Relaxed structures: PdPbF6

Biaxial strain was applied to PdPbF6 in the (0001) plane. Positive strain is tensile. Indices refer to the conventional cell of the ordered crystal (R-3). The atoms and the rest of the lattice relaxed, so that the only stress is the imposed one.

PdPbF6 (R-3), relaxed in HSE06 (our DFT code) (doubtful: it relaxed to a cell whose proportions differ from the given one's by over 8%):
{"group": "R-3", "cell": {"a": 5.813, "c": 14.996}, "sites": [["F", "18f", 0.0435, 0.2865, 0.5735], ["Pb", "3a", 0, 0, 0], ["Pd", "3b", 0, 0, 0.5]]}

PdPbF6 (R-3), relaxed in HSE12s+SOC (our DFT code) (doubtful: it relaxed to a cell whose proportions differ from the given one's by over 8%):
{"group": "R-3", "cell": {"a": 5.976, "c": 14.88}, "sites": [["F", "18f", 0.0417, 0.576, 0.2401], ["Pb", "3a", 0, 0, 0], ["Pd", "3b", 0, 0, 0.5]]}

PdPbF6 (R-3), relaxed in optB88-vdW (CP2K):
{"group": "R-3", "cell": {"a": 5.314, "c": 15.147}, "sites": [["F", "18f", 0.0109, 0.4009, 0.0917], ["Pb", "3a", 0, 0, 0], ["Pd", "3b", 0, 0, 0.5]]}

PdPbF6 (R-3), -2% biaxial strain in the (0001) plane, relaxed in r2SCAN (our DFT code) (doubtful: two programs disagree under PBEsol):
{"group": "R-3", "cell": {"a": 5.203, "c": 15.44}, "sites": [["F", "18f", 0.0184, 0.3926, 0.093], ["Pb", "3a", 0, 0, 0], ["Pd", "3b", 0, 0, 0.5]]}

PdPbF6 (R-3), -2% biaxial strain in the (0001) plane, relaxed in PBEsol (our DFT code) (doubtful: two programs disagree under PBEsol):
{"group": "R-3", "cell": {"a": 5.36, "c": 15.232}, "sites": [["F", "18f", 0.0182, 0.2983, 0.426], ["Pb", "3a", 0, 0, 0], ["Pd", "3b", 0, 0, 0.5]]}

PdPbF6 (R-3), -2% biaxial strain in the (0001) plane, relaxed in HSE06 (our DFT code) (doubtful: it relaxed to a cell whose proportions differ from the given one's by over 8%):
{"group": "R-3", "cell": {"a": 5.692, "c": 15.148}, "sites": [["F", "18f", 0.0268, 0.7422, 0.573], ["Pb", "3a", 0, 0, 0], ["Pd", "3b", 0, 0, 0.5]]}

PdPbF6 (R-3), -2% biaxial strain in the (0001) plane, relaxed in HSE12s+SOC (our DFT code) (doubtful: it relaxed to a cell whose proportions differ from the given one's by over 8%):
{"group": "R-3", "cell": {"a": 5.856, "c": 14.999}, "sites": [["F", "18f", 0.0436, 0.601, 0.2397], ["Pb", "3a", 0, 0, 0], ["Pd", "3b", 0, 0, 0.5]]}

PdPbF6 (R-3), -2% biaxial strain in the (0001) plane, relaxed in optB88-vdW (CP2K):
{"group": "R-3", "cell": {"a": 5.204, "c": 15.455}, "sites": [["F", "18f", 0.0057, 0.4024, 0.0918], ["Pb", "3a", 0, 0, 0], ["Pd", "3b", 0, 0, 0.5]]}

PdPbF6 (R-3), -1% biaxial strain in the (0001) plane, relaxed in r2SCAN (our DFT code) (doubtful: two programs disagree under PBEsol):
{"group": "R-3", "cell": {"a": 5.256, "c": 15.299}, "sites": [["F", "18f", 0.0216, 0.6287, 0.0927], ["Pb", "3a", 0, 0, 0], ["Pd", "3b", 0, 0, 0.5]]}

PdPbF6 (R-3), -1% biaxial strain in the (0001) plane, relaxed in PBEsol (our DFT code) (doubtful: two programs disagree under PBEsol):
{"group": "R-3", "cell": {"a": 5.415, "c": 15.137}, "sites": [["F", "18f", 0.0125, 0.7191, 0.4258], ["Pb", "3a", 0, 0, 0], ["Pd", "3b", 0, 0, 0.5]]}

PdPbF6 (R-3), -1% biaxial strain in the (0001) plane, relaxed in HSE06 (our DFT code) (doubtful: it relaxed to a cell whose proportions differ from the given one's by over 8%):
{"group": "R-3", "cell": {"a": 5.751, "c": 15.075}, "sites": [["F", "18f", 0.0347, 0.7492, 0.5732], ["Pb", "3a", 0, 0, 0], ["Pd", "3b", 0, 0, 0.5]]}

PdPbF6 (R-3), -1% biaxial strain in the (0001) plane, relaxed in HSE12s+SOC (our DFT code) (doubtful: it relaxed to a cell whose proportions differ from the given one's by over 8%):
{"group": "R-3", "cell": {"a": 5.916, "c": 14.935}, "sites": [["F", "18f", 0.0427, 0.5895, 0.2399], ["Pb", "3a", 0, 0, 0], ["Pd", "3b", 0, 0, 0.5]]}

PdPbF6 (R-3), -1% biaxial strain in the (0001) plane, relaxed in optB88-vdW (CP2K):
{"group": "R-3", "cell": {"a": 5.257, "c": 15.293}, "sites": [["F", "18f", 0.0077, 0.6046, 0.0917], ["Pb", "3a", 0, 0, 0], ["Pd", "3b", 0, 0, 0.5]]}

PdPbF6 (R-3), +1% biaxial strain in the (0001) plane, relaxed in r2SCAN (our DFT code) (doubtful: two programs disagree under PBEsol):
{"group": "R-3", "cell": {"a": 5.362, "c": 15.06}, "sites": [["F", "18f", 0.0292, 0.6368, 0.0922], ["Pb", "3a", 0, 0, 0], ["Pd", "3b", 0, 0, 0.5]]}

PdPbF6 (R-3), +1% biaxial strain in the (0001) plane, relaxed in PBEsol (our DFT code) (doubtful: two programs disagree under PBEsol):
{"group": "R-3", "cell": {"a": 5.524, "c": 14.967}, "sites": [["F", "18f", 0.0002, 0.7173, 0.4254], ["Pb", "3a", 0, 0, 0], ["Pd", "3b", 0, 0, 0.5]]}

PdPbF6 (R-3), +1% biaxial strain in the (0001) plane, relaxed in HSE06 (our DFT code) (doubtful: it relaxed to a cell whose proportions differ from the given one's by over 8%):
{"group": "R-3", "cell": {"a": 5.867, "c": 14.928}, "sites": [["F", "18f", 0.0463, 0.6154, 0.2403], ["Pb", "3a", 0, 0, 0], ["Pd", "3b", 0, 0, 0.5]]}

PdPbF6 (R-3), +1% biaxial strain in the (0001) plane, relaxed in optB88-vdW (CP2K):
{"group": "R-3", "cell": {"a": 5.363, "c": 15.024}, "sites": [["F", "18f", 0.014, 0.4006, 0.0915], ["Pb", "3a", 0, 0, 0], ["Pd", "3b", 0, 0, 0.5]]}

PdPbF6 (R-3), +2% biaxial strain in the (0001) plane, relaxed in r2SCAN (our DFT code) (doubtful: two programs disagree under PBEsol):
{"group": "R-3", "cell": {"a": 5.415, "c": 14.958}, "sites": [["F", "18f", 0.0249, 0.2999, 0.4254], ["Pb", "3a", 0, 0, 0], ["Pd", "3b", 0, 0, 0.5]]}

PdPbF6 (R-3), +2% biaxial strain in the (0001) plane, relaxed in PBEsol (our DFT code) (doubtful: two programs disagree under PBEsol):
{"group": "R-3", "cell": {"a": 5.579, "c": 14.89}, "sites": [["F", "18f", 0.0065, 0.2837, 0.5748], ["Pb", "3a", 0, 0, 0], ["Pd", "3b", 0, 0, 0.5]]}

PdPbF6 (R-3), +2% biaxial strain in the (0001) plane, relaxed in HSE06 (our DFT code) (doubtful: it relaxed to a cell whose proportions differ from the given one's by over 8%):
{"group": "R-3", "cell": {"a": 5.925, "c": 14.858}, "sites": [["F", "18f", 0.0455, 0.6061, 0.2406], ["Pb", "3a", 0, 0, 0], ["Pd", "3b", 0, 0, 0.5]]}

PdPbF6 (R-3), +2% biaxial strain in the (0001) plane, relaxed in optB88-vdW (CP2K):
{"group": "R-3", "cell": {"a": 5.416, "c": 14.828}, "sites": [["F", "18f", 0.0158, 0.4029, 0.0909], ["Pb", "3a", 0, 0, 0], ["Pd", "3b", 0, 0, 0.5]]}

PdPbF6 (R-3), +2% biaxial strain in the (0001) plane, other dimensions held, relaxed in r2SCAN (our DFT code) (doubtful: two programs disagree under PBEsol):
{"group": "R-3", "cell": {"a": 5.415, "c": 15.173}, "sites": [["F", "18f", 0.0193, 0.2967, 0.426], ["Pb", "3a", 0, 0, 0], ["Pd", "3b", 0, 0, 0.5]]}

PdPbF6 (R-3), +2% biaxial strain in the (0001) plane, other dimensions held, relaxed in PBEsol (our DFT code) (doubtful: two programs disagree under PBEsol):
{"group": "R-3", "cell": {"a": 5.579, "c": 15.054}, "sites": [["F", "18f", 0.0112, 0.2855, 0.5743], ["Pb", "3a", 0, 0, 0], ["Pd", "3b", 0, 0, 0.5]]}

PdPbF6 (R-3), +2% biaxial strain in the (0001) plane, other dimensions held, relaxed in HSE06 (our DFT code) (doubtful: it relaxed to a cell whose proportions differ from the given one's by over 8%):
{"group": "R-3", "cell": {"a": 5.925, "c": 15.002}, "sites": [["F", "18f", 0.044, 0.6005, 0.2401], ["Pb", "3a", 0, 0, 0], ["Pd", "3b", 0, 0, 0.5]]}

PdPbF6 (R-3), +2% biaxial strain in the (0001) plane, other dimensions held, relaxed in optB88-vdW (CP2K):
{"group": "R-3", "cell": {"a": 5.416, "c": 15.144}, "sites": [["F", "18f", 0.0189, 0.4001, 0.0919], ["Pb", "3a", 0, 0, 0], ["Pd", "3b", 0, 0, 0.5]]}
